Relaxed structures: amorphous SiO2/HfO2 with an oxide layer of 50% Al and 50% Sm

Each slab has the added oxide between SiO2 below and HfO2 above. Learned potentials melted, quenched and relaxed it. DFT then relaxed only its middle, for up to 12 steps.

A slab (Al4Hf24O108Si24Sm4), relaxed in r2SCAN:
164
Lattice="10.5 0 0 0 10.5 0 0 0 29" pbc="T T F"
O 6.88 1.986 5.314
O 9.453 3.037 5.303
O 0.9 5.006 5.407
O 8.8 5.603 5.528
O 7.811 8.13 5.549
O 8.746 0.333 5.687
O 3.539 5.602 5.705
O 6.226 5.941 5.807
Si 8.409 1.913 5.89
Si 9.922 4.499 5.923
O 1.839 7.519 5.918
O 4.389 0.881 5.966
O 4.967 3.49 6.013
Si 5.539 1.998 6.237
Si 2.026 5.938 6.171
Si 7.684 6.596 6.15
O 10.185 8.838 6.236
O 2.057 10.131 6.218
Si 4.941 5.082 6.323
Si 8.664 9.329 6.297
Si 1.22 8.806 6.66
Si 3.386 0.126 7.008
O 8.416 2.32 7.461
O 10.035 4.465 7.552
O 3.985 9.291 7.693
O 5.978 1.661 7.782
O 1.813 5.718 7.772
O 7.998 6.759 7.765
O 8.048 9.364 7.817
O 4.933 5.23 7.927
O 3.024 1.074 8.251
O 1.68 3.224 8.35
O 1.264 8.725 8.282
Si 0.859 4.606 8.466
O 5.887 7.891 8.476
Si 7.259 2.281 8.576
Si 7.469 8.053 8.617
Si 4.512 8.521 8.995
Si 2.849 2.423 9.103
O 6.796 3.738 9.108
O 4.233 3.202 9.293
Si 5.3 4.409 9.262
O 3.312 7.486 9.416
Si 1.838 8.177 9.685
O 7.97 1.511 9.813
O 0.406 4.803 9.972
O 7.854 7.997 10.163
O 4.747 9.475 10.325
O 2.413 2.146 10.636
O 5.318 5.307 10.573
O 0.766 7.404 10.609
O 2.218 9.411 10.665
Si 8.148 1.303 11.401
Si 3.581 9.512 11.521
Si 8.112 8.664 11.615
O 8.424 10.213 11.607
Sm 10.407 4.179 11.925
O 6.726 1.803 11.995
Sm 6.562 6.029 12.139
Si 2.841 1.897 12.174
O 9.395 2.014 12.154
Si 0.341 7.403 12.203
O 9.19 7.647 12.23
O 3.301 0.363 12.348
O 6.79 8.361 12.494
O 4.295 2.553 12.652
O 4.136 8.531 12.691
O 8.147 4.614 12.775
O 1.439 2.374 12.885
O 0.589 5.982 12.869
O 0.914 8.631 13.05
Si 5.663 1.797 13.218
Al 5.539 9.036 13.574
Al 10.417 1.8 13.736
O 5.924 0.263 13.841
O 9.716 0.233 14.249
O 6.113 5.646 14.308
O 6.222 2.797 14.384
Al 0.378 9.368 14.496
O 9.566 3.175 14.641
Hf 7.752 4.165 14.649
O 3.58 1.469 14.978
O 6.185 8.425 15.112
O 0.986 1.817 15.318
O 9.588 8.49 15.401
O 1.781 9.866 15.385
Sm 7.826 10.239 15.439
O 8.487 6.013 15.466
Si 2.294 0.855 15.68
Sm 4.408 3.292 15.991
Hf 6.388 6.617 16.044
O 3.028 5.063 16.085
Si 9.288 7.172 16.292
O 8.165 1.769 16.378
Hf 10.128 2.53 16.631
O 6.422 4.413 16.629
O 7.932 7.644 17.145
O 2.476 1.177 17.265
O 0.043 6.896 17.284
O 5.394 1.76 17.443
O 8.83 3.963 17.495
O 5.482 7.37 17.739
O 10.308 0.819 17.828
O 0.769 3.882 17.758
Hf 2.217 5.354 17.763
Hf 7.213 2.703 17.928
O 7.35 0.558 18.597
O 3.729 4.463 18.631
O 2.538 7.217 18.608
O 3.722 9.75 19.01
Hf 5.279 0.59 19.127
Hf 1.989 0.704 19.074
Hf 7.376 7.484 19.151
Hf 9.853 4.252 19.269
Hf 0.13 7.576 19.257
Hf 4.31 7.798 19.281
O 8.963 8.873 19.326
Hf 9.203 0.512 19.425
O 8.912 6.146 19.357
O 8.674 2.535 19.506
O 3.576 1.845 19.635
O 5.984 2.565 19.788
Al 4.365 3.4 19.79
O 0.867 5.693 19.789
O 6.092 9.1 19.8
O 0.959 9.444 19.76
O 0.821 2.147 19.868
O 6.061 6.15 19.875
O 4.827 0.56 21.436
O 10.075 0.558 21.433
O 4.825 4.058 21.437
O 10.075 4.053 21.428
O 4.825 7.558 21.436
O 10.073 7.556 21.428
O 2.106 0.556 21.627
O 7.356 0.562 21.631
O 2.105 4.059 21.624
O 7.354 4.06 21.63
O 2.105 7.557 21.628
O 7.354 7.561 21.636
Hf 0.991 2.307 21.909
Hf 6.24 2.311 21.919
Hf 0.992 5.806 21.91
Hf 6.242 5.81 21.921
Hf 0.993 9.307 21.912
Hf 6.243 9.311 21.919
Hf 3.578 0.557 23.019
Hf 8.83 0.56 23.019
Hf 3.576 4.057 23.019
Hf 8.83 4.057 23.017
Hf 3.579 7.556 23.02
Hf 8.832 7.558 23.02
O 2.433 2.31 23.435
O 4.876 2.307 23.396
O 7.685 2.311 23.444
O 10.128 2.308 23.389
O 2.433 5.807 23.441
O 4.877 5.809 23.395
O 7.687 5.808 23.446
O 10.128 5.806 23.385
O 2.434 9.308 23.442
O 4.876 9.307 23.392
O 7.686 9.314 23.446
O 10.128 9.303 23.388

A slab (Al4Hf24O108Si24Sm4), relaxed in r2SCAN:
164
Lattice="10.5 0 0 0 10.5 0 0 0 29" pbc="T T F"
O 8.882 0.385 5.115
O 0.942 1.291 5.208
O 3.593 0.827 5.342
O 0.524 9.231 5.338
O 6.196 0.616 5.427
O 0.556 6.672 5.569
Si 10.387 0.167 5.695
O 7.774 2.646 5.908
O 2.601 3.229 5.85
Si 7.65 1.052 5.961
Si 2.325 1.642 5.951
O 9.667 4.363 6.066
O 2.803 8.039 6.074
Si 1.197 8.036 6.19
Si 4.857 0.524 6.326
O 7.023 5.058 6.331
O 5.389 7.23 6.257
Si 0.125 5.529 6.636
Si 8.195 3.984 6.687
O 4.294 5.002 6.662
Si 5.708 5.776 6.919
Si 4.173 8.086 6.934
O 4.696 9.592 7.027
Si 2.924 4.26 7.065
O 10.269 0.291 7.305
O 1.544 5.079 7.296
O 7.701 0.554 7.513
O 2.305 1.253 7.554
O 4.858 1.587 7.583
O 9.619 6.216 7.729
O 0.794 8.129 7.787
O 8.791 8.791 8.21
Si 8.999 10.402 8.215
O 8.339 3.732 8.284
O 3.883 7.493 8.428
Si 3.509 1.893 8.461
O 3.242 3.494 8.47
O 5.988 5.991 8.506
Si 9.894 7.629 8.466
Si 4.867 6.709 9.471
O 9.312 0.363 9.732
O 3.671 1.259 9.894
Si 8.738 3.681 9.867
O 10.328 3.281 10.061
O 9.865 7.508 10.074
O 3.91 5.657 10.248
O 8.847 5.224 10.373
O 1.196 5.803 10.384
O 5.655 7.714 10.459
O 7.79 2.822 10.824
Si 10.152 6.08 10.802
O 1.143 1.353 10.866
Si 10.371 0.37 10.953
Si 2.581 5.296 11.099
O 5.502 10.339 11.104
O 2.283 3.701 11.23
Si 3.994 0.493 11.254
Si 0.868 2.914 11.265
O 0.547 9.44 11.327
O 3.075 9.672 11.471
Si 5.895 8.795 11.643
O 7.444 9.118 11.992
Sm 7.33 1.135 12.22
O 9.531 0.628 12.292
O 10.016 6.213 12.392
Si 1.799 9.498 12.428
O 3.963 1.464 12.505
O 2.802 5.978 12.541
O 0.188 3.006 12.747
Sm 9.36 8.383 12.849
O 5.023 8.447 12.926
O 1.479 8.04 13.06
O 1.705 0.182 13.531
Si 2.029 6.67 13.81
Sm 9.248 4.618 13.925
O 6.019 1.194 14.057
Hf 0.044 1.378 14.271
O 8.57 1.766 14.292
O 5.627 6.009 14.38
O 8.406 6.981 14.374
Al 4.959 7.559 14.391
Hf 3.962 1.193 14.514
O 1.248 5.376 14.451
O 9.795 9.845 14.511
O 3.216 7.206 14.847
O 7.236 3.929 14.88
O 2.402 2.438 15.044
O 10.337 3.325 15.407
O 0.815 7.632 15.496
O 6.219 8.367 15.503
O 4.077 9.974 15.485
Hf 7.037 2.034 15.568
Al 6.119 5.03 15.685
Si 7.565 7.436 15.664
Hf 1.59 3.985 15.902
O 4.959 2.218 16.028
Hf 10.343 9.149 16.244
O 0.375 0.775 16.339
Al 2.385 7.459 16.473
O 7.199 6.149 16.602
O 8.559 8.248 16.705
O 4.781 4.719 16.802
O 6.984 0.34 16.937
Hf 5.126 9.526 17.095
O 2.034 5.739 17.19
O 4.115 7.653 17.331
O 1.707 8.88 17.35
O 6.979 3.241 17.472
O 1.055 3.375 17.896
Hf 5.007 2.501 18.016
O 4.414 0.568 18.071
Hf 0.498 1.454 18.19
Hf 4.19 5.778 18.323
O 9.819 9.888 18.425
Sm 8.042 6.874 18.635
Hf 7.859 0.166 18.743
O 9.25 4.787 18.742
O 9.139 1.916 18.772
O 3.595 3.823 18.838
Al 8.108 3.394 18.894
Hf 0.739 5.351 18.906
O 10.296 7.153 18.944
O 6.63 9.019 19.019
O 1.745 0.275 19.247
O 6.073 5.718 19.198
Hf 1.012 8.768 19.15
O 6.559 1.774 19.308
O 2.34 7.036 19.332
O 4.22 1.959 20.365
O 4.181 9.044 20.378
O 4.025 5.555 20.604
O 7.625 3.728 20.715
O 7.684 0.113 20.846
O 1.432 5 20.771
Hf 3.124 0.325 20.89
O 7.605 7.2 20.885
O 1.805 2.052 21.027
Hf 3.214 3.659 20.971
O 1.762 8.956 21.037
Hf 3.301 7.384 21.09
Hf 6.112 1.979 21.24
Hf 6.111 5.483 21.239
Hf 6.112 8.98 21.243
O 5.222 0.23 21.865
O 9.697 1.97 21.896
O 5.223 3.731 21.858
O 9.696 5.476 21.899
O 5.221 7.23 21.866
O 9.696 8.974 21.907
Hf 8.633 0.228 22.612
Hf 8.635 3.729 22.599
Hf 8.634 7.229 22.608
O 2.274 0.226 22.785
Hf 0.947 1.976 22.832
O 2.276 3.73 22.784
Hf 0.948 5.477 22.834
O 2.278 7.229 22.796
Hf 0.949 8.974 22.838
O 7.419 1.978 22.959
O 7.417 5.473 22.955
O 7.417 8.974 22.965
O 10.408 0.229 23.681
O 10.409 3.724 23.672
O 10.407 7.223 23.679

A slab (Al4Hf24O108Si24Sm4), relaxed in r2SCAN:
164
Lattice="10.5 0 0 0 10.5 0 0 0 29" pbc="T T F"
O 8.595 2.858 5.247
O 0.786 3.398 5.423
O 10.207 0.818 5.512
O 5.875 2.416 5.569
O 2.65 5.409 5.586
O 3.262 2.797 5.722
Si 10.053 2.413 5.85
O 3.583 8.041 5.795
O 1.741 9.798 5.788
O 4.184 0.282 6.008
Si 7.246 3.088 6.149
Si 2.167 3.931 6.127
O 9.866 8.601 6.206
Si 4.482 1.883 6.253
Si 0.245 10.005 6.322
O 7.181 4.684 6.431
O 5.073 6.066 6.36
Si 3.532 6.531 6.399
O 7.477 7.368 6.397
Si 3.209 9.513 6.383
Si 6.567 6.095 6.934
Si 8.673 8.107 7.23
O 10.048 2.59 7.46
O 7.49 2.323 7.558
O 4.572 2.184 7.842
O 2.063 4.099 7.761
O 2.935 6.519 7.92
O 0.291 10.341 7.912
O 3.147 9.309 7.985
O 8.343 9.506 8.024
Si 8.811 2.454 8.48
O 8.938 7.068 8.499
O 6.499 6.269 8.555
Si 2.335 5.307 8.832
Si 9.527 10.202 8.922
O 5.093 0.018 9.176
Si 4.905 1.617 9.295
O 9.011 1.142 9.368
Si 3.948 9.392 9.387
O 8.677 3.712 9.459
Si 7.668 6.877 9.502
O 0.97 5.809 9.595
O 6.178 2.32 9.973
O 3.258 4.749 10.058
O 4.785 8.262 10.207
O 10.007 9.421 10.239
O 3.671 1.784 10.342
O 7.304 8.233 10.294
O 2.712 9.683 10.401
O 7.967 5.893 10.692
Si 8.484 4.402 10.9
Si 0.46 5.817 11.154
Si 6.041 8.485 11.281
Si 6.663 2.326 11.531
O 9.957 4.602 11.526
O 10.319 7.227 11.6
Si 3.056 4.725 11.688
Si 10.148 8.828 11.721
O 7.869 1.347 11.798
O 7.336 3.771 11.831
Si 3.756 1.881 11.956
Si 2.634 9.53 11.984
O 1.737 5.559 12.092
O 6.22 9.849 12.089
O 2.95 3.23 12.321
O 5.302 2.075 12.419
O 4.238 5.557 12.358
O 1.064 9.383 12.421
O 5.875 7.401 12.495
O 3.079 0.507 12.639
O 3.405 8.265 12.596
O 8.962 9.202 12.729
Al 7.726 10.465 12.787
Si 4.401 7.01 13.049
O 10.495 1.69 13.177
Al 9.279 2.239 14.228
Sm 1.119 0.371 14.431
O 7.979 0.819 14.37
O 4.141 6.847 14.616
O 8.747 3.768 14.816
Sm 8.91 7.244 15.649
O 10.011 9.245 15.606
O 10.042 1.593 15.774
O 2.221 9.067 15.872
O 2.496 1.203 16.044
Hf 8.645 0.097 16.151
Hf 3.105 7.27 16.242
O 7.458 8.831 16.294
O 1.184 6.481 16.37
Al 8.539 4.144 16.46
O 7.565 5.651 16.478
O 4.45 8.859 16.842
Al 3.288 10.281 16.756
O 7.276 0.527 17.645
O 4.345 6.298 17.6
Sm 1.04 2.045 17.663
O 7.49 3.437 17.698
O 9.925 4.124 17.653
Sm 0.595 8.878 17.698
O 9.849 0.268 17.889
O 4.73 0.586 17.877
O 2.102 4.043 17.882
O 9.53 7.171 17.892
Hf 6.156 9.2 17.858
O 4.956 3.68 18.036
Hf 6.202 5.382 18.031
Hf 0.972 5.623 18.285
O 2.245 10.33 18.279
Hf 6.137 2.071 18.41
O 2.182 7.5 18.418
O 6.574 7.34 18.489
Hf 8.89 3.746 19.503
Hf 3.454 3.844 19.46
O 7.646 5.382 19.521
Hf 3.8 7.073 19.492
Hf 8.802 0.333 19.582
Hf 3.575 0.448 19.605
O 2.445 2.097 19.577
Hf 8.441 7.373 19.571
O 7.507 9.267 19.551
O 7.593 2.037 19.812
O 4.615 9.018 19.813
O 10.146 2.081 19.899
O 2.417 5.545 19.852
O 4.939 1.994 20.042
O 10.188 5.433 19.956
O 4.991 5.455 19.979
O 10.036 8.993 19.965
O 3.748 0.26 21.637
O 8.999 0.266 21.631
O 3.745 3.764 21.634
O 8.993 3.765 21.632
O 3.747 7.264 21.637
O 8.996 7.257 21.634
O 1.024 0.259 21.833
O 6.276 0.26 21.823
O 1.022 3.76 21.837
O 6.272 3.76 21.825
O 1.024 7.254 21.835
O 6.274 7.261 21.825
Hf 5.158 2.009 22.115
Hf 10.41 2.009 22.118
Hf 5.158 5.51 22.114
Hf 10.408 5.507 22.124
Hf 5.158 9.011 22.119
Hf 10.411 9.007 22.117
Hf 2.495 0.257 23.222
Hf 7.745 0.26 23.214
Hf 2.496 3.758 23.223
Hf 7.742 3.759 23.215
Hf 2.496 7.256 23.224
Hf 7.743 7.259 23.216
O 1.347 2.008 23.649
O 3.789 2.009 23.588
O 6.595 2.01 23.641
O 9.037 2.012 23.587
O 3.792 5.51 23.591
O 6.596 5.51 23.64
O 9.037 5.509 23.596
O 1.347 9.006 23.647
O 3.789 9.012 23.594
O 6.597 9.01 23.642
O 9.037 9.013 23.584
O 1.349 5.507 23.655

A slab (Al4Hf24O108Si24Sm4), relaxed in r2SCAN:
164
Lattice="10.5 0 0 0 10.5 0 0 0 29" pbc="T T F"
O 2.804 2.815 5.277
O 8.186 3.61 5.258
O 5.684 2.677 5.424
O 4.209 0.537 5.487
O 9.304 6.249 5.514
O 7.726 0.898 5.642
O 0.268 4.088 5.598
O 0.856 7.983 5.699
Si 4.201 2.12 5.849
Si 7.235 2.443 5.932
Si 9.264 4.665 5.931
O 8.827 8.846 5.941
O 6.186 9.282 5.92
O 3.549 8.567 6.007
Si 1.425 3.113 6.168
Si 9.853 7.605 6.25
Si 4.667 9.713 6.308
Si 7.643 9.903 6.333
O 0.707 1.694 6.562
Si 2.077 8.446 6.683
O 1.689 9.894 7.287
O 4.124 2.274 7.455
O 8.797 4.752 7.486
O 7.365 2.613 7.555
O 1.978 3.761 7.553
Si 0.971 0.713 7.845
O 2.145 7.383 7.915
O 10.065 7.369 7.877
O 4.688 10.034 7.897
O 7.71 10.076 7.944
Si 2.926 2.761 8.422
Si 7.881 3.848 8.472
O 10.11 0.345 8.608
Si 6.149 9.92 8.699
O 1.993 1.491 8.852
Si 0.854 7.152 8.88
O 6.656 4.608 9.207
O 6.297 8.391 9.224
O 8.938 3.384 9.621
O 1.028 5.727 9.599
O 3.57 3.524 9.652
O 5.971 0.436 9.962
O 0.869 8.281 10.007
O 8.827 8.701 10.069
Si 9.564 10.212 10.067
Si 7.335 8.132 10.458
O 8.381 0.626 10.739
Si 6.577 5.06 10.771
O 7.099 6.595 10.869
O 0.341 10.242 11.094
Si 9.119 3.722 11.208
Si 3.73 3.897 11.231
Si 1.07 5.561 11.225
Si 6.909 0.247 11.307
O 5.062 4.892 11.369
O 10.1 4.968 11.538
O 2.333 4.635 11.647
O 6.851 9.14 11.643
O 7.59 4.143 11.656
Si 0.869 8.556 11.662
Sm 2.273 0.981 11.853
O 9.818 2.494 11.944
O 3.818 2.546 12.044
O 1.241 6.937 12.011
O 2.407 9.16 12.084
O 6.369 1.044 12.608
O 10.322 8.705 12.953
O 4.23 10.237 13.332
Si 3.329 8.846 13.444
O 8.04 6.649 13.547
O 1.134 1.169 13.646
Al 10.178 2.14 13.579
O 4.089 7.451 13.576
Si 5.661 0.336 13.923
Al 9.443 7.507 13.911
Sm 6.028 6.45 14.15
O 6.643 9.594 14.267
O 9.061 1.202 14.598
O 10.121 3.569 14.642
O 0.122 6.482 14.715
O 2.34 8.902 14.7
O 8.933 8.686 15.234
Sm 0.372 10.002 15.162
O 5.424 1.118 15.315
Al 9.995 5.109 15.57
Si 7.428 9.128 15.607
O 5.465 4.995 15.688
Sm 2.196 6.777 15.773
O 6.446 7.874 16.041
Hf 9.137 2.502 16.108
O 8.397 4.593 16.225
O 0.305 1.323 16.558
O 0.774 4.953 16.773
O 1.041 8.294 16.77
O 7.387 10.156 16.855
O 7.316 2.467 16.965
Hf 6.516 4.401 17.163
Hf 5.895 1.079 17.284
O 3.904 6.963 17.676
O 4.908 2.828 17.904
Hf 5.689 7.956 17.952
O 4.849 9.903 17.978
O 9.723 2.998 18.134
O 6.619 6.207 18.123
O 9.498 6.494 18.126
O 10.095 9.926 18.379
Hf 0.587 1.382 18.486
Al 0.432 4.62 18.528
Hf 0.424 7.929 18.579
O 2.452 0.833 18.754
O 1.637 3.249 18.936
O 1.427 6.068 19.035
O 7.324 1.071 19.215
O 7.27 8.344 19.241
O 7.236 4.335 19.349
Hf 3.557 2.844 19.434
Hf 8.198 6.303 19.517
Hf 8.364 2.809 19.648
Hf 3.248 6.549 19.563
O 2.137 8.465 19.563
Hf 3.575 9.917 19.591
Hf 8.482 9.912 19.578
O 4.142 4.717 19.968
O 9.75 4.659 20.044
O 4.656 8.096 20.009
O 9.818 1.224 20.131
O 4.528 1.18 20.153
O 9.615 8.126 20.171
O 3.298 2.914 21.717
O 8.549 2.922 21.72
O 3.303 6.42 21.716
O 8.551 6.419 21.722
O 3.301 9.926 21.721
O 8.552 9.919 21.721
O 0.576 2.92 21.917
O 5.827 2.918 21.914
O 0.579 6.418 21.91
O 5.829 6.42 21.918
O 0.578 9.919 21.919
O 5.831 9.92 21.912
Hf 4.712 1.168 22.204
Hf 9.964 1.169 22.205
Hf 4.716 4.669 22.2
Hf 9.963 4.669 22.205
Hf 4.717 8.171 22.202
Hf 9.965 8.168 22.205
Hf 2.05 2.918 23.304
Hf 7.297 2.918 23.305
Hf 2.051 6.417 23.3
Hf 7.301 6.418 23.308
Hf 2.05 9.919 23.306
Hf 7.3 9.919 23.304
O 0.902 1.17 23.732
O 3.343 1.17 23.68
O 6.151 1.168 23.731
O 8.592 1.171 23.675
O 0.904 4.671 23.73
O 3.345 4.668 23.67
O 6.152 4.669 23.729
O 8.594 4.671 23.68
O 0.904 8.166 23.731
O 3.345 8.171 23.672
O 6.153 8.172 23.732
O 8.595 8.169 23.678

A slab (Al4Hf24O108Si24Sm4), relaxed in r2SCAN:
164
Lattice="10.5 0 0 0 10.5 0 0 0 29" pbc="T T F"
O 7.322 1.73 5.329
O 6.641 9.567 5.409
O 9.236 10.458 5.437
O 7.77 4.581 5.646
O 7.495 7.1 5.595
O 0.609 8.67 5.554
O 1.306 0.767 5.797
Si 7.697 0.242 5.881
O 10.034 6.24 5.86
O 4.83 7.526 5.996
O 2.22 6.694 6.054
Si 6.352 8.117 6.141
Si 0.179 10.134 6.092
Si 7.357 3.101 6.235
Si 8.454 5.959 6.237
O 3.028 2.708 6.268
O 4.219 4.967 6.357
Si 0.727 7.261 6.354
Si 3.73 6.478 6.621
O 5.844 3.1 6.853
Si 1.938 1.7 6.969
Si 4.263 3.494 7.024
O 8.655 2.882 7.164
O 7.672 0.173 7.515
O 6.643 8.289 7.723
O 0.143 10.117 7.722
O 0.671 2.4 7.77
O 8.443 6.073 7.87
O 0.541 7.594 7.955
O 2.887 0.908 8.056
O 3.634 6.554 8.218
Si 9.725 2.888 8.351
Si 7.491 9.409 8.524
O 3.903 3.24 8.616
Si 0.024 8.908 8.803
O 10.012 4.357 8.986
O 8.898 8.734 9
Si 3.704 1.742 9.168
O 5.076 0.936 9.253
Si 8.915 5.498 9.335
O 9.432 1.742 9.514
Si 3.821 6.364 9.811
O 6.859 9.841 9.934
O 5.184 5.548 10.047
O 7.663 4.735 10.068
O 0.487 9.744 10.118
O 2.601 5.477 10.383
O 9.65 6.412 10.464
Si 5.82 0.451 10.587
Si 10.139 0.616 10.568
O 3.063 1.843 10.615
O 3.797 7.792 10.623
Si 6.499 5.501 10.99
O 6.949 6.978 11.32
O 0.61 1.586 11.4
O 8.934 0.255 11.518
O 6.441 1.588 11.454
O 4.994 9.947 11.558
Si 2.058 2.128 11.828
Si 4.013 8.718 11.931
Sm 8.292 2.663 12.009
Si 2.287 5.199 11.956
Sm 7.778 8.868 12.039
O 1.819 3.665 12.143
Si 9.948 6.133 12.096
O 6.305 4.522 12.289
O 1.055 6.153 12.342
O 2.641 9.306 12.548
O 9.319 4.758 12.658
O 9.455 7.492 12.844
O 3.586 5.39 12.871
O 2.654 1.363 13.109
O 4.793 8.005 13.154
Si 2.141 10.407 13.634
O 0.565 10.372 13.844
Hf 5.146 4.755 13.943
O 8.545 2.286 14.048
O 7.96 9.122 14.225
Al 9.078 7.812 14.592
Si 4.493 7.719 14.742
O 8.304 6.308 15
O 5.498 6.431 14.983
O 6.504 3.832 15.116
Sm 8.987 4.124 15.066
O 2.973 7.36 15.051
O 3.899 3.6 15.249
O 2.669 10.247 15.205
O 0.969 5.107 15.412
O 0.03 8.333 15.502
O 5.068 8.953 15.613
O 5.292 1.086 15.741
O 1.055 1.95 15.738
Hf 0.451 0.049 15.863
Al 5.373 2.811 16.016
Sm 7.192 10.186 15.975
Hf 1.335 6.938 16.141
Hf 1.977 3.562 16.171
Al 4.126 10.343 16.201
Hf 6.997 6.463 16.643
O 9.203 0.344 16.718
O 7.722 8.199 16.944
O 8.156 4.946 17.314
O 5.629 3.044 17.692
O 0.293 3.75 17.676
O 5.299 6.563 17.706
O 10.444 6.555 17.711
O 2.45 7.024 17.781
O 0.887 10.048 17.84
O 2.879 3.579 17.935
O 4.091 10.303 17.941
Al 9.643 5.043 18.155
O 7.312 10.388 18.542
Hf 9.319 10.174 18.687
Hf 4.02 6.757 19.121
Hf 4.451 3.18 19.155
Hf 5.546 10.191 19.337
Hf 0.963 7.033 19.436
Hf 1.291 3.595 19.463
Hf 1.727 10.435 19.643
O 10.2 1.075 19.742
O 2.376 1.828 19.657
O 2.168 5.363 19.713
O 2.294 8.489 19.835
O 10.016 8.603 19.796
O 4.732 4.998 19.883
O 10.086 4.986 19.854
O 4.928 8.405 19.899
O 4.964 1.445 19.975
O 0.834 3.251 21.545
O 6.082 3.256 21.538
O 0.836 6.757 21.544
O 6.084 6.752 21.536
O 0.836 10.253 21.548
O 6.085 10.253 21.538
O 3.553 3.254 21.73
O 8.808 3.255 21.738
O 3.558 6.754 21.738
O 8.806 6.757 21.733
O 3.557 10.257 21.731
O 8.81 10.254 21.738
Hf 4.673 1.506 22.017
Hf 9.925 1.505 22.03
Hf 4.671 5.003 22.02
Hf 9.921 5.007 22.023
Hf 4.673 8.506 22.018
Hf 9.925 8.504 22.029
Hf 2.087 3.252 23.128
Hf 7.334 3.254 23.124
Hf 2.087 6.754 23.128
Hf 7.334 6.754 23.123
Hf 2.092 10.254 23.129
Hf 7.337 10.253 23.124
O 0.793 1.505 23.506
O 3.237 1.504 23.547
O 6.041 1.507 23.491
O 0.789 5.008 23.496
O 3.231 5 23.548
O 6.037 5.005 23.495
O 8.479 5.007 23.547
O 0.795 8.503 23.503
O 3.237 8.507 23.547
O 6.041 8.505 23.492
O 8.482 1.504 23.551
O 8.483 8.502 23.551

A slab (Al4Hf24O108Si24Sm4), relaxed in r2SCAN:
164
Lattice="10.5 0 0 0 10.5 0 0 0 29" pbc="T T F"
O 9.89 1.242 5.21
O 2.17 0.05 5.25
O 4.675 0.869 5.276
O 7.197 1.579 5.453
O 4.207 8.718 5.612
O 5.341 3.475 5.731
Si 0.76 0.581 5.903
Si 3.661 10.243 5.88
Si 5.706 1.906 5.995
O 4.379 6.017 5.99
O 2.787 3.875 6.092
Si 8.631 1.666 6.203
Si 4.265 4.461 6.445
Si 4.683 7.5 6.602
O 0.191 9.733 6.61
O 1.183 1.843 6.828
O 8.65 3.185 6.792
O 0.354 4.46 6.761
O 6.298 7.531 6.864
Si 1.56 3.396 7.04
O 8.454 5.859 7.167
O 8.646 0.603 7.445
Si 9.352 4.511 7.396
O 3.704 10.429 7.505
O 5.608 1.663 7.613
O 8.622 8.437 7.748
Si 7.62 7.162 7.751
Si 9.533 9.768 7.752
O 3.813 7.754 7.958
O 4.452 4.374 8.069
Si 4.726 0.668 8.536
O 2.054 3.38 8.585
O 5.642 9.709 8.691
O 9.582 4.357 8.992
Si 3.194 4.416 9.13
O 10.271 9.498 9.186
O 2.606 5.923 9.25
O 6.917 7.356 9.271
Si 3.154 7.429 9.39
Si 5.845 8.514 9.751
O 1.959 8.36 9.949
O 4.774 1.141 10.054
O 10.489 6.715 10.094
Si 0.332 8.346 10.237
O 4.486 7.693 10.339
Si 9.906 5.168 10.393
O 3.56 4.005 10.592
O 8.515 5.625 11.083
O 6.179 9.365 11.115
O 6.033 4.376 11.168
O 0.262 4.08 11.312
Si 5.584 0.436 11.369
O 10.251 8.914 11.657
Si 4.573 4.141 11.83
O 6.851 1.248 11.866
O 1.962 1.915 11.899
Si 7.296 4.981 12.004
O 4.247 0.2 12.278
O 9.864 1.638 12.307
Si 0.627 2.787 12.316
O 4.444 2.703 12.517
O 8.057 3.78 12.719
O 6.71 6.326 12.681
Si 3.346 1.53 12.766
Al 8.079 2.066 12.83
Al 10.177 10.361 12.811
O 4.127 5.325 12.85
Sm 4.749 7.702 13.028
Sm 8.297 7.86 13.053
O 2.764 8.236 13.602
O 8.687 10.051 13.649
O 0.82 3.256 13.831
O 6.388 8.912 13.904
O 0.974 10.142 13.852
O 3.093 1.363 14.287
O 7.757 1.824 14.531
Al 4.36 4.918 14.615
Si 1.823 9.018 14.62
O 5.785 4.013 14.657
O 8.751 6.778 14.818
Hf 7.145 10.336 15.062
O 2.977 4.124 15.212
Si 1.472 3.61 15.309
O 4.59 6.571 15.277
O 0.85 7.939 15.425
Al 6.68 2.868 15.5
O 0.523 4.803 15.82
O 2.532 9.654 15.936
Hf 10.187 6.517 16.037
O 5.926 1.346 16.151
Sm 3.56 1.062 16.357
O 1.502 2.366 16.388
O 5.29 8.879 16.475
Si 4.645 7.42 16.658
O 7.827 9.555 16.663
O 7.035 3.525 17.089
O 3.301 7.394 17.577
Sm 1.423 8.902 17.845
O 5.683 6.818 17.858
O 10.269 7.23 17.904
O 9.935 3.341 18.037
O 10.299 0.114 18.11
O 5.011 0.224 18.207
O 4.712 3.556 18.18
Hf 6.53 9.245 18.176
O 2.433 0.463 18.348
Hf 0.766 1.913 18.267
Hf 6.153 1.986 18.404
Hf 6.386 4.944 18.456
O 7.441 0.518 18.923
O 8.149 5.623 18.997
O 8.007 8.557 19.387
O 2.057 2.688 19.543
O 7.188 3.292 19.571
Hf 3.88 7.099 19.635
Hf 9.142 3.788 19.722
O 2.71 5.557 19.689
Hf 9.399 7.086 19.701
Hf 9.181 10.396 19.724
Hf 3.571 3.797 19.838
O 2.687 8.723 19.78
Hf 3.789 10.465 19.78
O 5.227 8.88 20.052
O 4.901 1.834 20.192
O 10.047 1.804 20.164
O 5.272 5.396 20.166
O 10.438 8.832 20.225
O 10.332 5.354 20.294
O 3.934 0.111 21.875
O 9.184 0.109 21.869
O 3.943 3.604 21.874
O 9.194 3.598 21.87
O 3.936 7.114 21.878
O 9.188 7.108 21.871
O 1.212 0.109 22.069
O 6.462 0.107 22.07
O 1.221 3.606 22.062
O 6.471 3.606 22.062
O 1.214 7.108 22.069
O 6.463 7.109 22.072
Hf 0.1 1.858 22.354
Hf 5.35 1.858 22.357
Hf 0.105 5.354 22.353
Hf 5.354 5.355 22.359
Hf 0.099 8.859 22.355
Hf 5.347 8.86 22.363
Hf 2.683 0.109 23.459
Hf 7.935 0.107 23.455
Hf 2.687 3.606 23.456
Hf 7.938 3.603 23.453
Hf 2.685 7.108 23.46
Hf 7.938 7.106 23.456
O 3.978 1.858 23.832
O 9.228 1.853 23.828
O 3.982 5.357 23.828
O 9.232 5.352 23.821
O 3.976 8.863 23.835
O 9.228 8.858 23.826
O 1.536 1.861 23.884
O 6.788 1.859 23.883
O 1.541 5.355 23.883
O 6.793 5.354 23.883
O 1.536 8.858 23.882
O 6.788 8.857 23.886
